Relaxed structures: P-31m SrSb2O6(10-12) on Fm-3m ZrO2(110)

1 cell of SrSb2O6(10-12) on 3 of ZrO2(110), with [1-210] along [001]; the film is strained by +1.7% and −3.9% in the plane and +1.5% along its normal. The learned potential PET-MAD placed the film on the substrate, for up to three pairs of terminations. DFT then relaxed up to 6 Å on each side of the interface, with the rest of the substrate held and the rest of the film rigid, and the same atoms of each slab alone.

The interface (114 O, 16 Sb, 8 Sr and 33 Zr atoms), relaxed in r2SCAN+rVV10:
171
Lattice="0 5.0807 0 -10.7778 0 0 0 0 51.2" pbc="T T F"
O -8.981 1.227 6.75
O -5.389 1.227 6.75
O -1.796 1.227 6.75
O -8.982 3.863 6.749
O -5.389 3.863 6.749
O -1.797 3.863 6.749
Zr -7.184 5.079 7.013
Zr -3.592 5.079 7.013
Zr 0.001 5.079 7.013
Zr -8.98 2.539 8.403
Zr -5.387 2.539 8.403
Zr -1.795 2.539 8.403
O -7.184 1.272 8.586
O -3.592 1.272 8.586
O 0.001 1.272 8.586
O -10.776 3.796 8.585
O -7.184 3.796 8.585
O -3.591 3.796 8.585
O -8.981 1.271 10.38
O -5.388 1.271 10.38
O -1.796 1.271 10.38
O -8.981 3.819 10.38
O -5.389 3.819 10.38
O -1.796 3.819 10.38
Zr -7.186 0 10.453
Zr -3.593 0 10.453
Zr 0 0 10.453
O -7.185 1.27 12.169
O -3.593 1.27 12.169
O 0 1.27 12.169
Zr -8.982 2.54 12.169
Zr -5.389 2.54 12.169
Zr -1.796 2.54 12.169
O -7.185 3.811 12.169
O -3.593 3.811 12.169
O 0 3.811 12.169
Zr -7.185 0 13.965
Zr -3.593 0 13.965
Zr 0 0 13.965
O -8.982 1.27 13.965
O -5.389 1.27 13.965
O -1.796 1.27 13.965
O -8.982 3.811 13.965
O -5.389 3.811 13.965
O -1.796 3.811 13.965
O -7.185 1.27 15.761
O -3.593 1.27 15.761
O 0 1.27 15.761
Zr -8.982 2.54 15.761
Zr -5.389 2.54 15.761
Zr -1.796 2.54 15.761
O -7.185 3.811 15.761
O -3.593 3.811 15.761
O 0 3.811 15.761
Zr -7.185 0 17.557
Zr -3.593 0 17.557
Zr 0 0 17.557
O -8.982 1.27 17.557
O -5.389 1.27 17.557
O -1.796 1.27 17.557
O -8.982 3.811 17.557
O -5.389 3.811 17.557
O -1.796 3.811 17.557
O -7.185 1.27 19.354
O -3.593 1.27 19.354
O 0 1.27 19.354
Zr -8.982 2.54 19.354
Zr -5.389 2.54 19.354
Zr -1.796 2.54 19.354
O -7.185 3.811 19.354
O -3.593 3.811 19.354
O 0 3.811 19.354
O -1.749 0.991 20.918
Zr -0.012 5.07 21.075
Zr -3.551 0.009 21.155
O -8.961 1.086 21.229
O -5.488 1.189 21.203
O -8.934 3.623 21.164
O -5.33 3.729 21.154
Zr -7.204 5.002 21.158
O -1.958 3.59 21.255
O -3.477 1.532 22.607
O -0.059 3.92 22.831
O -0.143 1.417 22.873
Zr -5.35 2.49 22.876
Zr -8.942 2.531 23.045
O -7.128 3.864 23.005
O -7.156 1.321 23.186
Zr -1.873 2.654 23.172
O -3.735 4.005 23.321
Zr -0.039 0.07 24.423
O -9.11 3.849 24.61
O -9.193 1.255 24.738
O -4.84 1.533 24.685
Zr -7.501 5.07 24.822
O -1.825 1.185 24.933
O -1.55 3.78 24.908
Zr -3.486 4.981 25.18
O -5.742 4.016 25.344
O -6.989 1.617 26.273
Sb -5.123 2.451 26.41
O -3.507 3.509 26.582
O -8.383 4.211 27.006
O -4.137 0.917 27.053
Sr -1.365 2.468 27.09
O -9.623 1.622 27.565
Sb -7.846 2.499 27.85
O -5.953 3.046 28.12
O -0.354 4.473 28.33
Sb -9.236 5.076 28.621
O -7.539 0.934 29.012
Sr -5.12 0.04 29.26
O -1.898 1.585 29.298
O -8.555 3.442 29.456
O -2.848 4.124 29.831
Sb -1.119 5.063 30.12
O -10.037 0.602 30.336
O -4.37 1.89 30.745
Sb -2.504 2.528 30.943
O -0.754 3.451 31.185
O -5.878 4.158 31.615
Sr -9.206 2.541 31.696
O -1.733 0.929 31.775
O -6.887 1.621 32.202
Sb -5.133 2.54 32.464
O -3.254 3.172 32.659
O -8.395 4.447 33.077
Sb -6.516 0.001 33.271
O -4.763 0.921 33.535
Sr -2.446 0.001 34.04
O -9.914 1.613 33.961
O -5.752 3.47 34.119
O -0.127 4.161 34.545
Sb -9.152 0 34.808
O -7.273 0.632 35.003
O -1.636 1.907 35.42
Sb -10.534 2.541 35.615
O -8.781 3.461 35.878
O -3.154 4.154 36.305
Sr -6.465 2.541 36.384
O -9.77 0.929 36.463
O -4.146 1.621 36.889
Sb -2.392 2.54 37.151
O -0.513 3.172 37.347
O -5.654 4.447 37.764
Sb -3.774 0.001 37.959
O -2.021 0.921 38.222
O -7.172 1.613 38.648
Sr -10.483 0.001 38.727
O -3.01 3.47 38.807
O -8.17 4.156 39.229
Sb -6.413 5.08 39.481
O -4.538 0.634 39.678
O -9.682 1.932 40.206
Sb -7.807 2.551 40.321
O -6.053 3.481 40.584
Sr -3.645 2.541 41.005
O -7.055 0.916 41.129
O -0.365 4.206 41.099
O -1.377 1.646 41.704
Sb -10.413 2.59 41.979
O -8.467 3.173 42.123
O -2.95 4.496 42.299
Sb -1.053 0.027 42.796
O -10.034 0.962 43.045
O -4.705 1.808 43.027
Sr -7.553 0.086 43.296
O -0.249 3.53 43.611
Sb -3.947 0.282 43.752
O -2.137 0.602 44.417
O -5.43 4.484 44.448

The strained slab of P-31m SrSb2O6(10-12) alone (48 O, 16 Sb and 8 Sr atoms), relaxed in r2SCAN+rVV10:
72
Lattice="0 5.0807 0 -10.7778 0 0 0 0 32" pbc="T T F"
O -3.551 3.154 6.738
O -6.813 1.94 6.817
Sb -5.003 2.266 7.468
O -8.682 4.097 7.623
Sr -1.42 2.466 7.922
O -4.205 0.782 8.228
O -9.674 1.585 8.184
Sb -7.888 2.523 8.44
O -5.991 3.143 8.919
O -0.458 4.453 9.103
Sb -9.294 5.04 9.248
O -7.558 0.903 9.521
O -1.868 1.626 10.099
O -8.559 3.429 10.129
Sr -5.287 0.004 10.231
O -2.867 4.141 10.638
Sb -1.117 5.073 10.903
O -10.024 0.608 11.019
O -4.385 1.918 11.542
Sb -2.507 2.545 11.741
O -0.758 3.474 11.998
O -5.931 4.146 12.431
Sr -9.22 2.546 12.492
O -1.748 0.934 12.571
O -6.902 1.625 12.998
Sb -5.148 2.545 13.26
O -3.269 3.177 13.455
O -8.41 4.452 13.872
Sb -6.53 0.005 14.067
O -4.777 0.925 14.33
Sr -2.461 0.005 14.836
O -9.928 1.618 14.757
O -5.766 3.474 14.915
O -0.142 4.165 15.341
Sb -9.166 0.004 15.604
O -7.287 0.637 15.799
O -1.65 1.911 16.216
Sb -10.548 2.545 16.41
O -8.795 3.466 16.674
O -3.168 4.158 17.101
Sr -6.479 2.546 17.18
O -9.784 0.934 17.259
O -4.16 1.625 17.685
Sb -2.406 2.545 17.947
O -0.527 3.177 18.142
O -5.669 4.452 18.56
Sb -3.789 0.005 18.754
O -2.036 0.925 19.018
O -7.187 1.618 19.444
Sr -10.497 0.005 19.523
O -3.025 3.474 19.602
O -8.185 4.16 20.025
Sb -6.428 0.004 20.277
O -4.553 0.639 20.474
O -9.696 1.936 21.002
Sb -7.822 2.556 21.117
O -6.067 3.486 21.38
Sr -3.659 2.546 21.801
O -7.069 0.921 21.925
O -0.379 4.21 21.895
O -1.391 1.651 22.5
Sb -10.428 2.595 22.775
O -8.482 3.178 22.919
O -2.965 4.5 23.095
Sb -1.067 0.032 23.592
O -10.048 0.966 23.841
O -4.72 1.813 23.823
Sr -7.568 0.091 24.092
O -0.264 3.534 24.407
Sb -3.962 0.287 24.548
O -2.152 0.606 25.213
O -5.445 4.489 25.244
